Relaxed structures from a DFT study of these cases:
- diethylzinc adsorbed on bare TiN(100)
- the reaction ZnEt2 → ZnEt* + Et* (ZnEt2 = diethylzinc) on bare TiN(100)
- the reaction ZnEt2 → C4H9Zn* + H* (by C-H scission, with the H going to the surface's N; ZnEt2 = diethylzinc) on bare TiN(100)
- the reaction ZnEt2 → C4H9Zn* + H* (by C-H scission, on the surface's metal atoms; ZnEt2 = diethylzinc) on bare TiN(100)

They can include metastable forms and reference structures, such as a clean host or a free molecule. Learned potentials proposed many of the starting structures, and made any amorphous part.

A slab (C4H10N52Ti52Zn), relaxed in r2SCAN+rVV10 with the first 52 atoms held:
119
Lattice="10.77 0 0 0 10.77 0 0 0 30" pbc="T T F"
N 0 0 6
Ti 2.071 0.414 6
N 4.142 0.828 6
Ti 6.214 1.243 6
N 8.285 1.657 6
Ti 10.356 2.071 6
N 1.657 2.485 6
Ti 3.728 2.9 6
N 5.799 3.314 6
Ti 7.87 3.728 6
N 9.942 4.142 6
Ti 1.243 4.557 6
N 3.314 4.971 6
Ti 5.385 5.385 6
N 7.456 5.799 6
Ti 9.527 6.214 6
N 0.828 6.628 6
Ti 2.9 7.042 6
N 4.971 7.456 6
Ti 7.042 7.87 6
N 9.113 8.285 6
Ti 0.414 8.699 6
N 2.485 9.113 6
Ti 4.557 9.527 6
N 6.628 9.942 6
Ti 8.699 10.356 6
Ti 0 0 8.112
N 2.071 0.414 8.112
Ti 4.142 0.828 8.112
N 6.214 1.243 8.112
Ti 8.285 1.657 8.112
N 10.356 2.071 8.112
Ti 1.657 2.485 8.112
N 3.728 2.9 8.112
Ti 5.799 3.314 8.112
N 7.87 3.728 8.112
Ti 9.942 4.142 8.112
N 1.243 4.557 8.112
Ti 3.314 4.971 8.112
N 5.385 5.385 8.112
Ti 7.456 5.799 8.112
N 9.527 6.214 8.112
Ti 0.828 6.628 8.112
N 2.9 7.042 8.112
Ti 4.971 7.456 8.112
N 7.042 7.87 8.112
Ti 9.113 8.285 8.112
N 0.414 8.699 8.112
Ti 2.485 9.113 8.112
N 4.557 9.527 8.112
Ti 6.628 9.942 8.112
N 8.699 10.356 8.112
N 0.003 0 10.24
Ti 2.073 0.417 10.217
N 4.145 0.83 10.239
Ti 6.227 1.247 10.235
Ti 10.342 2.066 10.234
N 1.655 2.487 10.24
Ti 3.731 2.902 10.222
N 5.802 3.315 10.241
Ti 7.873 3.718 10.234
N 9.941 4.144 10.242
Ti 1.244 4.558 10.225
N 3.314 4.97 10.239
Ti 5.386 5.384 10.225
N 7.457 5.797 10.243
Ti 9.524 6.224 10.234
N 0.826 6.627 10.241
Ti 2.896 7.039 10.223
N 4.973 7.455 10.239
Ti 7.056 7.874 10.231
Ti 0.401 8.694 10.236
N 2.482 9.112 10.239
Ti 4.554 9.526 10.217
N 6.625 9.942 10.237
N 8.285 1.655 10.254
N 9.112 8.288 10.254
Ti 8.699 10.357 10.252
Ti 0.058 0.009 12.231
Ti 4.133 0.835 12.233
Ti 1.659 2.494 12.234
Ti 5.794 3.313 12.238
Ti 9.946 4.147 12.237
Ti 3.315 4.97 12.235
Ti 7.452 5.795 12.238
Ti 0.833 6.629 12.237
Ti 4.969 7.448 12.233
Ti 2.495 9.106 12.233
Ti 6.569 9.932 12.226
Ti 8.283 1.675 12.309
Ti 9.112 8.265 12.308
N 2.076 0.417 12.389
N 6.201 1.24 12.378
N 10.371 2.076 12.383
N 3.728 2.902 12.39
N 7.867 3.733 12.387
N 1.246 4.557 12.388
N 5.382 5.384 12.389
N 9.53 6.208 12.389
N 2.9 7.039 12.389
N 7.028 7.867 12.377
N 0.428 8.701 12.383
N 4.552 9.525 12.391
N 8.699 10.356 12.352
Zn 8.676 10.351 14.422
H 8.324 2.298 14.455
H 9.382 7.703 14.456
C 8.269 1.411 15.111
C 8.989 8.501 15.111
H 6.091 1.283 15.17
H 6.927 7.791 15.155
H 9.093 1.6 15.81
C 7.763 7.943 15.844
H 9.819 8.637 15.816
C 6.927 1.46 15.853
H 6.754 2.427 16.339
H 7.967 6.981 16.328
H 6.872 0.694 16.63
H 7.416 8.628 16.621

A slab (C4H10N52Ti52Zn), relaxed in r2SCAN+rVV10 with the first 52 atoms held:
119
Lattice="10.77 0 0 0 10.77 0 0 0 30" pbc="T T F"
N 0 0 6
Ti 2.071 0.414 6
N 4.142 0.828 6
Ti 6.214 1.243 6
N 8.285 1.657 6
Ti 10.356 2.071 6
N 1.657 2.485 6
Ti 3.728 2.9 6
N 5.799 3.314 6
Ti 7.87 3.728 6
N 9.942 4.142 6
Ti 1.243 4.557 6
N 3.314 4.971 6
Ti 5.385 5.385 6
N 7.456 5.799 6
Ti 9.527 6.214 6
N 0.828 6.628 6
Ti 2.9 7.042 6
N 4.971 7.456 6
Ti 7.042 7.87 6
N 9.113 8.285 6
Ti 0.414 8.699 6
N 2.485 9.113 6
Ti 4.557 9.527 6
N 6.628 9.942 6
Ti 8.699 10.356 6
Ti 0 0 8.112
N 2.071 0.414 8.112
Ti 4.142 0.828 8.112
N 6.214 1.243 8.112
Ti 8.285 1.657 8.112
N 10.356 2.071 8.112
Ti 1.657 2.485 8.112
N 3.728 2.9 8.112
Ti 5.799 3.314 8.112
N 7.87 3.728 8.112
Ti 9.942 4.142 8.112
N 1.243 4.557 8.112
Ti 3.314 4.971 8.112
N 5.385 5.385 8.112
Ti 7.456 5.799 8.112
N 9.527 6.214 8.112
Ti 0.828 6.628 8.112
N 2.9 7.042 8.112
Ti 4.971 7.456 8.112
N 7.042 7.87 8.112
Ti 9.113 8.285 8.112
N 0.414 8.699 8.112
Ti 2.485 9.113 8.112
N 4.557 9.527 8.112
Ti 6.628 9.942 8.112
N 8.699 10.356 8.112
Ti 2.068 0.406 10.225
N 4.139 0.827 10.238
Ti 6.212 1.247 10.221
N 8.285 1.659 10.24
Ti 10.356 2.07 10.226
N 1.656 2.485 10.24
Ti 3.728 2.895 10.221
N 5.802 3.316 10.238
Ti 7.873 3.737 10.223
N 9.943 4.147 10.246
Ti 1.241 4.567 10.229
N 3.317 4.969 10.235
Ti 5.39 5.384 10.223
N 7.462 5.803 10.244
N 0.829 6.625 10.239
Ti 2.885 7.042 10.223
N 4.971 7.456 10.239
Ti 7.057 7.871 10.225
N 9.112 8.287 10.24
N 2.479 9.109 10.245
Ti 4.551 9.528 10.224
N 6.625 9.943 10.235
Ti 8.703 10.347 10.227
N 0 10.765 10.248
Ti 9.539 6.233 10.265
Ti 0.401 8.679 10.276
Ti 0.002 0.02 12.244
Ti 4.138 0.834 12.234
Ti 8.281 1.658 12.232
Ti 1.66 2.488 12.233
Ti 5.803 3.311 12.234
Ti 9.937 4.133 12.242
Ti 3.34 4.958 12.226
Ti 7.453 5.795 12.243
Ti 4.974 7.455 12.229
Ti 2.501 9.119 12.244
Ti 6.601 9.956 12.225
Ti 0.879 6.583 12.28
Ti 9.055 8.315 12.286
N 2.072 0.417 12.39
N 6.21 1.246 12.388
N 10.355 2.071 12.396
N 3.733 2.897 12.388
N 7.871 3.728 12.389
N 1.255 4.54 12.376
N 5.39 5.383 12.391
N 9.525 6.205 12.419
N 2.919 7.035 12.352
N 7.023 7.875 12.364
N 4.552 9.529 12.393
N 8.686 10.376 12.364
N 0.416 8.706 12.455
H 8.15 9.021 14.432
H 1.763 5.923 14.499
Zn 10.514 7.695 14.456
H 2.845 8.22 14.84
H 7.6 6.571 14.934
C 1.303 6.692 15.129
C 8.779 8.404 15.081
C 7.945 7.279 15.697
C 2.382 7.645 15.652
H 9.104 9.106 15.861
H 0.87 6.124 15.962
H 3.199 7.115 16.153
H 7.049 7.653 16.205
H 8.514 6.697 16.426
H 1.98 8.368 16.366

A slab (C4H10N52Ti52Zn), relaxed in r2SCAN+rVV10 with the first 52 atoms held:
119
Lattice="10.77 0 0 0 10.77 0 0 0 30" pbc="T T F"
N 0 0 6
Ti 2.071 0.414 6
N 4.142 0.828 6
Ti 6.214 1.243 6
N 8.285 1.657 6
Ti 10.356 2.071 6
N 1.657 2.485 6
Ti 3.728 2.9 6
N 5.799 3.314 6
Ti 7.87 3.728 6
N 9.942 4.142 6
Ti 1.243 4.557 6
N 3.314 4.971 6
Ti 5.385 5.385 6
N 7.456 5.799 6
Ti 9.527 6.214 6
N 0.828 6.628 6
Ti 2.9 7.042 6
N 4.971 7.456 6
Ti 7.042 7.87 6
N 9.113 8.285 6
Ti 0.414 8.699 6
N 2.485 9.113 6
Ti 4.557 9.527 6
N 6.628 9.942 6
Ti 8.699 10.356 6
Ti 0 0 8.112
N 2.071 0.414 8.112
Ti 4.142 0.828 8.112
N 6.214 1.243 8.112
Ti 8.285 1.657 8.112
N 10.356 2.071 8.112
Ti 1.657 2.485 8.112
N 3.728 2.9 8.112
Ti 5.799 3.314 8.112
N 7.87 3.728 8.112
Ti 9.942 4.142 8.112
N 1.243 4.557 8.112
Ti 3.314 4.971 8.112
N 5.385 5.385 8.112
Ti 7.456 5.799 8.112
N 9.527 6.214 8.112
Ti 0.828 6.628 8.112
N 2.9 7.042 8.112
Ti 4.971 7.456 8.112
N 7.042 7.87 8.112
Ti 9.113 8.285 8.112
N 0.414 8.699 8.112
Ti 2.485 9.113 8.112
N 4.557 9.527 8.112
Ti 6.628 9.942 8.112
N 8.699 10.356 8.112
N 0.003 0 10.239
Ti 2.073 0.416 10.217
N 4.145 0.83 10.239
Ti 6.228 1.247 10.236
Ti 10.341 2.067 10.232
N 1.655 2.487 10.24
Ti 3.732 2.903 10.222
N 5.801 3.315 10.242
Ti 7.873 3.717 10.235
N 9.941 4.144 10.242
Ti 1.242 4.558 10.224
N 3.314 4.971 10.239
Ti 5.386 5.384 10.225
N 7.457 5.797 10.242
Ti 9.524 6.224 10.234
N 0.826 6.627 10.241
Ti 2.897 7.039 10.222
N 4.973 7.455 10.24
Ti 7.056 7.875 10.233
Ti 0.4 8.695 10.236
N 2.482 9.111 10.238
Ti 4.555 9.526 10.218
N 6.625 9.942 10.238
N 8.286 1.654 10.254
N 9.112 8.287 10.254
Ti 8.699 10.356 10.252
Ti 0.059 0.012 12.229
Ti 4.133 0.835 12.234
Ti 1.66 2.495 12.234
Ti 5.795 3.312 12.239
Ti 9.947 4.146 12.237
Ti 3.314 4.97 12.235
Ti 7.451 5.795 12.237
Ti 0.833 6.629 12.238
Ti 4.968 7.447 12.234
Ti 2.494 9.106 12.233
Ti 6.57 9.93 12.228
Ti 8.283 1.675 12.309
Ti 9.114 8.266 12.309
N 2.076 0.417 12.39
N 6.201 1.24 12.38
N 10.371 2.076 12.381
N 3.728 2.902 12.39
N 7.867 3.733 12.389
N 1.246 4.557 12.388
N 5.382 5.384 12.388
N 9.53 6.208 12.388
N 2.899 7.04 12.39
N 7.027 7.866 12.381
N 0.427 8.702 12.379
N 4.552 9.525 12.389
N 8.698 10.356 12.351
Zn 8.703 10.354 14.417
H 8.304 2.297 14.458
H 9.058 7.636 14.459
C 8.289 1.409 15.115
C 9.108 8.525 15.112
H 6.117 1.229 15.224
H 0.515 8.645 15.176
H 9.125 1.62 15.794
H 8.281 8.337 15.808
C 6.965 1.423 15.888
C 10.446 8.485 15.86
H 6.779 2.384 16.381
H 10.614 7.527 16.365
H 10.502 9.266 16.622
H 6.946 0.653 16.664

A slab (C4H10N52Ti52Zn), relaxed in r2SCAN+rVV10 with the first 52 atoms held:
119
Lattice="10.77 0 0 0 10.77 0 0 0 30" pbc="T T F"
N 0 0 6
Ti 2.071 0.414 6
N 4.142 0.828 6
Ti 6.214 1.243 6
N 8.285 1.657 6
Ti 10.356 2.071 6
N 1.657 2.485 6
Ti 3.728 2.9 6
N 5.799 3.314 6
Ti 7.87 3.728 6
N 9.942 4.142 6
Ti 1.243 4.557 6
N 3.314 4.971 6
Ti 5.385 5.385 6
N 7.456 5.799 6
Ti 9.527 6.214 6
N 0.828 6.628 6
Ti 2.9 7.042 6
N 4.971 7.456 6
Ti 7.042 7.87 6
N 9.113 8.285 6
Ti 0.414 8.699 6
N 2.485 9.113 6
Ti 4.557 9.527 6
N 6.628 9.942 6
Ti 8.699 10.356 6
Ti 0 0 8.112
N 2.071 0.414 8.112
Ti 4.142 0.828 8.112
N 6.214 1.243 8.112
Ti 8.285 1.657 8.112
N 10.356 2.071 8.112
Ti 1.657 2.485 8.112
N 3.728 2.9 8.112
Ti 5.799 3.314 8.112
N 7.87 3.728 8.112
Ti 9.942 4.142 8.112
N 1.243 4.557 8.112
Ti 3.314 4.971 8.112
N 5.385 5.385 8.112
Ti 7.456 5.799 8.112
N 9.527 6.214 8.112
Ti 0.828 6.628 8.112
N 2.9 7.042 8.112
Ti 4.971 7.456 8.112
N 7.042 7.87 8.112
Ti 9.113 8.285 8.112
N 0.414 8.699 8.112
Ti 2.485 9.113 8.112
N 4.557 9.527 8.112
Ti 6.628 9.942 8.112
N 8.699 10.356 8.112
N 10.768 0.002 10.238
Ti 2.067 0.413 10.221
N 4.141 0.826 10.235
Ti 6.213 1.257 10.224
N 8.281 1.663 10.244
Ti 10.347 2.075 10.226
N 1.656 2.486 10.241
Ti 3.737 2.903 10.228
N 5.797 3.313 10.24
N 9.936 4.142 10.245
Ti 1.242 4.556 10.227
N 3.319 4.97 10.246
N 7.458 5.799 10.241
Ti 9.517 6.208 10.227
N 0.83 6.627 10.239
Ti 2.908 7.039 10.222
N 4.975 7.45 10.243
Ti 7.043 7.855 10.226
N 9.115 8.287 10.235
Ti 0.418 8.699 10.221
N 2.487 9.111 10.237
Ti 4.556 9.523 10.223
N 6.627 9.941 10.239
Ti 8.699 10.361 10.224
Ti 7.852 3.741 10.273
Ti 5.405 5.372 10.269
Ti 0.006 0.004 12.234
Ti 4.13 0.804 12.225
Ti 8.29 1.64 12.242
Ti 1.659 2.482 12.233
Ti 9.962 4.139 12.243
Ti 3.304 4.976 12.243
Ti 0.828 6.631 12.231
Ti 4.965 7.459 12.242
Ti 9.129 8.31 12.225
Ti 2.482 9.109 12.233
Ti 6.626 9.939 12.229
Ti 5.755 3.267 12.283
Ti 7.487 5.857 12.286
N 2.069 0.41 12.388
N 6.208 1.223 12.352
N 10.358 2.07 12.39
N 3.711 2.888 12.375
N 7.879 3.723 12.447
N 1.242 4.558 12.397
N 5.378 5.387 12.425
N 9.545 6.227 12.355
N 2.901 7.042 12.389
N 7.045 7.888 12.372
N 0.418 8.702 12.389
N 4.554 9.522 12.391
N 8.701 10.36 12.393
H 5.09 2.378 14.478
Zn 6.905 4.373 14.464
H 8.008 6.837 14.462
H 7.375 1.283 14.858
H 9.921 5.187 14.881
C 5.852 2.838 15.115
C 7.887 5.96 15.106
C 6.792 1.756 15.658
C 9.248 5.54 15.671
H 5.276 3.281 15.937
H 7.236 6.318 15.914
H 6.251 0.947 16.16
H 9.765 6.368 16.169
H 7.51 2.159 16.377
H 9.158 4.731 16.4

A slab (C4H10N52Ti52Zn), relaxed in r2SCAN+rVV10 with the first 52 atoms held:
119
Lattice="10.77 0 0 0 10.77 0 0 0 30" pbc="T T F"
N 0 0 6
Ti 2.071 0.414 6
N 4.142 0.828 6
Ti 6.214 1.243 6
N 8.285 1.657 6
Ti 10.356 2.071 6
N 1.657 2.485 6
Ti 3.728 2.9 6
N 5.799 3.314 6
Ti 7.87 3.728 6
N 9.942 4.142 6
Ti 1.243 4.557 6
N 3.314 4.971 6
Ti 5.385 5.385 6
N 7.456 5.799 6
Ti 9.527 6.214 6
N 0.828 6.628 6
Ti 2.9 7.042 6
N 4.971 7.456 6
Ti 7.042 7.87 6
N 9.113 8.285 6
Ti 0.414 8.699 6
N 2.485 9.113 6
Ti 4.557 9.527 6
N 6.628 9.942 6
Ti 8.699 10.356 6
Ti 0 0 8.112
N 2.071 0.414 8.112
Ti 4.142 0.828 8.112
N 6.214 1.243 8.112
Ti 8.285 1.657 8.112
N 10.356 2.071 8.112
Ti 1.657 2.485 8.112
N 3.728 2.9 8.112
Ti 5.799 3.314 8.112
N 7.87 3.728 8.112
Ti 9.942 4.142 8.112
N 1.243 4.557 8.112
Ti 3.314 4.971 8.112
N 5.385 5.385 8.112
Ti 7.456 5.799 8.112
N 9.527 6.214 8.112
Ti 0.828 6.628 8.112
N 2.9 7.042 8.112
Ti 4.971 7.456 8.112
N 7.042 7.87 8.112
Ti 9.113 8.285 8.112
N 0.414 8.699 8.112
Ti 2.485 9.113 8.112
N 4.557 9.527 8.112
Ti 6.628 9.942 8.112
N 8.699 10.356 8.112
Ti 2.066 0.415 10.223
N 4.14 0.83 10.235
Ti 6.218 1.234 10.227
N 8.285 1.652 10.245
Ti 10.352 2.063 10.226
N 1.655 2.484 10.238
Ti 3.727 2.905 10.221
N 5.8 3.315 10.239
Ti 7.871 3.727 10.226
N 9.941 4.142 10.24
Ti 1.243 4.553 10.221
N 3.316 4.973 10.237
Ti 5.388 5.393 10.222
N 7.457 5.804 10.246
Ti 9.523 6.223 10.229
N 0.831 6.626 10.235
Ti 2.904 7.041 10.222
N 4.977 7.46 10.244
N 9.113 8.283 10.241
Ti 0.399 8.698 10.224
N 2.486 9.113 10.239
Ti 4.571 9.528 10.226
N 6.627 9.943 10.24
N 10.764 10.766 10.244
Ti 7.055 7.89 10.267
Ti 8.686 10.337 10.273
Ti 0.015 0.005 12.243
Ti 4.117 0.843 12.225
Ti 8.288 1.677 12.243
Ti 1.653 2.491 12.234
Ti 5.795 3.313 12.231
Ti 9.944 4.146 12.233
Ti 3.318 4.968 12.233
Ti 7.451 5.79 12.243
Ti 0.853 6.615 12.225
Ti 4.969 7.451 12.242
Ti 2.488 9.111 12.229
Ti 9.16 8.241 12.284
Ti 6.571 9.974 12.284
N 2.066 0.416 12.392
N 6.2 1.261 12.355
N 10.357 2.074 12.39
N 3.725 2.903 12.389
N 7.869 3.728 12.396
N 1.247 4.554 12.387
N 5.384 5.386 12.388
N 9.539 6.197 12.375
N 2.904 7.04 12.39
N 7.038 7.863 12.425
N 0.433 8.693 12.353
N 4.539 9.531 12.372
N 8.703 10.366 12.443
H 10.032 7.555 14.475
Zn 8.043 9.376 14.469
H 5.591 10.505 14.475
H 7.266 1.631 14.885
H 0.366 9.835 14.868
C 9.576 8.318 15.115
C 6.469 10.375 15.115
C 6.905 0.963 15.676
C 10.663 9.247 15.664
H 9.127 7.739 15.932
H 6.109 9.73 15.927
H 6.084 1.491 16.174
H 0.7 8.698 16.162
H 7.713 0.865 16.405
H 10.263 9.959 16.391

A slab (C4H10N52Ti52Zn), relaxed in r2SCAN+rVV10 with the first 52 atoms held:
119
Lattice="10.77 0 0 0 10.77 0 0 0 30" pbc="T T F"
N 0 0 6
Ti 2.071 0.414 6
N 4.142 0.828 6
Ti 6.214 1.243 6
N 8.285 1.657 6
Ti 10.356 2.071 6
N 1.657 2.485 6
Ti 3.728 2.9 6
N 5.799 3.314 6
Ti 7.87 3.728 6
N 9.942 4.142 6
Ti 1.243 4.557 6
N 3.314 4.971 6
Ti 5.385 5.385 6
N 7.456 5.799 6
Ti 9.527 6.214 6
N 0.828 6.628 6
Ti 2.9 7.042 6
N 4.971 7.456 6
Ti 7.042 7.87 6
N 9.113 8.285 6
Ti 0.414 8.699 6
N 2.485 9.113 6
Ti 4.557 9.527 6
N 6.628 9.942 6
Ti 8.699 10.356 6
Ti 0 0 8.112
N 2.071 0.414 8.112
Ti 4.142 0.828 8.112
N 6.214 1.243 8.112
Ti 8.285 1.657 8.112
N 10.356 2.071 8.112
Ti 1.657 2.485 8.112
N 3.728 2.9 8.112
Ti 5.799 3.314 8.112
N 7.87 3.728 8.112
Ti 9.942 4.142 8.112
N 1.243 4.557 8.112
Ti 3.314 4.971 8.112
N 5.385 5.385 8.112
Ti 7.456 5.799 8.112
N 9.527 6.214 8.112
Ti 0.828 6.628 8.112
N 2.9 7.042 8.112
Ti 4.971 7.456 8.112
N 7.042 7.87 8.112
Ti 9.113 8.285 8.112
N 0.414 8.699 8.112
Ti 2.485 9.113 8.112
N 4.557 9.527 8.112
Ti 6.628 9.942 8.112
N 8.699 10.356 8.112
N 0.001 -0.001 10.239
Ti 2.073 0.416 10.225
N 4.143 0.826 10.241
Ti 6.213 1.24 10.226
N 8.285 1.656 10.241
Ti 10.356 2.069 10.223
N 1.657 2.485 10.239
Ti 3.728 2.9 10.224
N 5.799 3.315 10.241
Ti 7.869 3.731 10.224
N 9.941 4.144 10.241
Ti 1.243 4.555 10.225
N 3.314 4.971 10.238
Ti 5.384 5.393 10.233
N 7.455 5.8 10.245
Ti 9.523 6.225 10.231
N 0.829 6.627 10.24
Ti 2.905 7.043 10.227
N 4.973 7.457 10.244
N 9.112 8.285 10.241
Ti 0.406 8.696 10.23
N 2.485 9.113 10.24
Ti 4.561 9.52 10.229
N 6.629 9.94 10.244
Ti 8.7 10.344 10.232
Ti 7.045 7.871 10.251
Ti 0.004 0.005 12.232
Ti 4.14 0.83 12.236
Ti 8.285 1.662 12.235
Ti 1.657 2.485 12.235
Ti 5.798 3.31 12.236
Ti 9.943 4.141 12.234
Ti 3.311 4.965 12.232
Ti 7.455 5.794 12.238
Ti 0.835 6.625 12.232
Ti 2.48 9.115 12.232
Ti 6.626 9.946 12.238
Ti 4.96 7.455 12.265
Ti 9.13 8.286 12.276
N 2.071 0.416 12.39
N 6.213 1.243 12.393
N 10.356 2.073 12.39
N 3.728 2.898 12.391
N 7.87 3.728 12.392
N 1.243 4.554 12.39
N 5.384 5.377 12.387
N 9.532 6.202 12.377
N 2.894 7.04 12.378
N 7.04 7.87 12.428
N 0.423 8.701 12.381
N 4.553 9.535 12.385
N 8.699 10.368 12.377
H 9.39 7.423 14.453
H 9.063 9.185 14.463
H 4.803 6.527 14.648
H 4.458 8.276 14.625
C 9.157 8.288 15.096
C 4.541 7.392 15.27
H 0.486 8.672 15.548
H 3.532 7.199 15.652
Zn 7.36 7.95 15.715
C 10.312 8.495 16.077
C 5.576 7.614 16.373
H 10.458 7.624 16.719
H 10.139 9.353 16.729
H 5.613 6.743 17.036
H 5.277 8.457 17.006

A slab (C4H10N52Ti52Zn), relaxed in r2SCAN+rVV10 with the first 52 atoms held:
119
Lattice="10.77 0 0 0 10.77 0 0 0 30" pbc="T T F"
N 0 0 6
Ti 2.071 0.414 6
N 4.142 0.828 6
Ti 6.214 1.243 6
N 8.285 1.657 6
Ti 10.356 2.071 6
N 1.657 2.485 6
Ti 3.728 2.9 6
N 5.799 3.314 6
Ti 7.87 3.728 6
N 9.942 4.142 6
Ti 1.243 4.557 6
N 3.314 4.971 6
Ti 5.385 5.385 6
N 7.456 5.799 6
Ti 9.527 6.214 6
N 0.828 6.628 6
Ti 2.9 7.042 6
N 4.971 7.456 6
Ti 7.042 7.87 6
N 9.113 8.285 6
Ti 0.414 8.699 6
N 2.485 9.113 6
Ti 4.557 9.527 6
N 6.628 9.942 6
Ti 8.699 10.356 6
Ti 0 0 8.112
N 2.071 0.414 8.112
Ti 4.142 0.828 8.112
N 6.214 1.243 8.112
Ti 8.285 1.657 8.112
N 10.356 2.071 8.112
Ti 1.657 2.485 8.112
N 3.728 2.9 8.112
Ti 5.799 3.314 8.112
N 7.87 3.728 8.112
Ti 9.942 4.142 8.112
N 1.243 4.557 8.112
Ti 3.314 4.971 8.112
N 5.385 5.385 8.112
Ti 7.456 5.799 8.112
N 9.527 6.214 8.112
Ti 0.828 6.628 8.112
N 2.9 7.042 8.112
Ti 4.971 7.456 8.112
N 7.042 7.87 8.112
Ti 9.113 8.285 8.112
N 0.414 8.699 8.112
Ti 2.485 9.113 8.112
N 4.557 9.527 8.112
Ti 6.628 9.942 8.112
N 8.699 10.356 8.112
N 0.001 0 10.236
Ti 2.075 0.423 10.228
N 4.14 0.832 10.241
Ti 6.201 1.276 10.233
N 8.286 1.654 10.237
Ti 10.36 2.081 10.235
N 1.665 2.489 10.244
Ti 3.753 2.905 10.229
Ti 7.857 3.727 10.225
N 9.937 4.141 10.246
Ti 1.242 4.551 10.239
N 3.316 4.97 10.241
Ti 5.393 5.348 10.229
N 7.457 5.803 10.239
Ti 9.53 6.205 10.227
N 0.828 6.625 10.237
Ti 2.899 7.036 10.227
N 4.971 7.452 10.238
Ti 7.042 7.872 10.211
N 9.114 8.282 10.234
Ti 0.414 8.695 10.215
N 2.484 9.112 10.235
Ti 4.554 9.538 10.228
N 6.626 9.948 10.235
Ti 8.7 10.35 10.21
N 5.8 3.313 10.266
Ti 4.148 0.732 12.234
Ti 8.318 1.606 12.225
Ti 1.565 2.469 12.237
Ti 3.293 5.066 12.23
Ti 7.453 5.859 12.229
Ti 0.809 6.632 12.234
Ti 4.975 7.484 12.229
Ti 9.117 8.29 12.23
Ti 2.476 9.092 12.233
Ti 6.641 9.929 12.226
Ti 0.003 10.751 12.231
Ti 9.945 4.156 12.277
N 2.068 0.409 12.388
N 6.218 1.23 12.359
N 10.352 2.056 12.394
N 7.89 3.735 12.358
N 1.246 4.56 12.396
N 5.381 5.4 12.367
N 9.525 6.229 12.382
N 2.897 7.05 12.4
N 7.046 7.875 12.386
N 0.412 8.698 12.386
N 4.561 9.523 12.404
N 8.701 10.348 12.386
N 3.681 2.884 12.473
Ti 5.922 3.327 12.508
H 4.021 2.986 13.456
H 10.295 4.382 14.519
C 5.77 3.266 14.623
Zn 7.721 3.669 14.578
H 5.991 1.144 15.1
H 5.279 4.151 15.055
H 4.333 1.714 15.226
H 10.302 1.912 15.171
C 9.563 3.965 15.236
C 5.387 2.007 15.397
C 10.181 2.726 15.892
H 9.477 4.774 15.971
H 0.398 2.932 16.32
H 5.483 2.111 16.484
H 9.55 2.348 16.7

A slab (C4H10N52Ti52Zn), relaxed in r2SCAN+rVV10 with the first 52 atoms held:
119
Lattice="10.77 0 0 0 10.77 0 0 0 30" pbc="T T F"
N 0 0 6
Ti 2.071 0.414 6
N 4.142 0.828 6
Ti 6.214 1.243 6
N 8.285 1.657 6
Ti 10.356 2.071 6
N 1.657 2.485 6
Ti 3.728 2.9 6
N 5.799 3.314 6
Ti 7.87 3.728 6
N 9.942 4.142 6
Ti 1.243 4.557 6
N 3.314 4.971 6
Ti 5.385 5.385 6
N 7.456 5.799 6
Ti 9.527 6.214 6
N 0.828 6.628 6
Ti 2.9 7.042 6
N 4.971 7.456 6
Ti 7.042 7.87 6
N 9.113 8.285 6
Ti 0.414 8.699 6
N 2.485 9.113 6
Ti 4.557 9.527 6
N 6.628 9.942 6
Ti 8.699 10.356 6
Ti 0 0 8.112
N 2.071 0.414 8.112
Ti 4.142 0.828 8.112
N 6.214 1.243 8.112
Ti 8.285 1.657 8.112
N 10.356 2.071 8.112
Ti 1.657 2.485 8.112
N 3.728 2.9 8.112
Ti 5.799 3.314 8.112
N 7.87 3.728 8.112
Ti 9.942 4.142 8.112
N 1.243 4.557 8.112
Ti 3.314 4.971 8.112
N 5.385 5.385 8.112
Ti 7.456 5.799 8.112
N 9.527 6.214 8.112
Ti 0.828 6.628 8.112
N 2.9 7.042 8.112
Ti 4.971 7.456 8.112
N 7.042 7.87 8.112
Ti 9.113 8.285 8.112
N 0.414 8.699 8.112
Ti 2.485 9.113 8.112
N 4.557 9.527 8.112
Ti 6.628 9.942 8.112
N 8.699 10.356 8.112
Ti 2.068 0.404 10.227
N 4.14 0.824 10.24
Ti 6.214 1.245 10.221
N 8.289 1.651 10.24
Ti 10.357 2.07 10.229
N 1.654 2.489 10.24
Ti 3.721 2.901 10.225
N 5.796 3.319 10.239
Ti 7.874 3.732 10.221
N 9.941 4.151 10.248
Ti 1.237 4.586 10.231
N 3.31 4.973 10.244
Ti 5.375 5.402 10.239
N 7.462 5.799 10.243
Ti 9.547 6.254 10.232
N 0.829 6.627 10.24
Ti 2.875 7.04 10.235
Ti 7.073 7.873 10.236
N 9.115 8.284 10.242
Ti 0.388 8.664 10.234
Ti 4.56 9.508 10.235
N 6.629 9.942 10.235
Ti 8.711 10.317 10.227
N 0.002 10.761 10.246
N 4.972 7.456 10.259
N 2.477 9.108 10.251
Ti 10.768 0.001 12.241
Ti 4.133 0.827 12.234
Ti 8.288 1.675 12.23
Ti 1.655 2.478 12.232
Ti 5.793 3.309 12.234
Ti 9.952 4.133 12.242
Ti 3.311 4.968 12.244
Ti 7.462 5.758 12.229
Ti 2.493 9.116 12.247
Ti 6.619 9.984 12.221
Ti 4.959 7.457 12.306
N 7.036 7.866 12.328
N 2.069 0.413 12.388
N 6.213 1.245 12.388
N 10.354 2.069 12.391
N 3.725 2.898 12.386
N 7.87 3.726 12.388
N 1.243 4.54 12.355
N 5.386 5.373 12.384
N 9.519 6.207 12.37
N 2.907 7.044 12.353
N 0.411 8.709 12.363
N 4.554 9.538 12.379
N 8.694 10.363 12.352
Ti 0.835 6.624 12.457
Ti 9.109 8.289 12.633
H 0.936 6.578 14.21
H 4.422 7.171 14.416
Zn 7.047 7.941 14.552
C 8.976 8.375 14.679
H 9.5 7.478 15.039
C 5.175 7.587 15.113
H 4.423 9.637 15.133
H 8.875 10.506 15.143
H 10.475 9.786 15.352
C 9.395 9.601 15.475
H 5.288 6.757 15.822
C 4.54 8.792 15.817
H 3.55 8.554 16.218
H 5.158 9.136 16.65
H 9.224 9.51 16.553
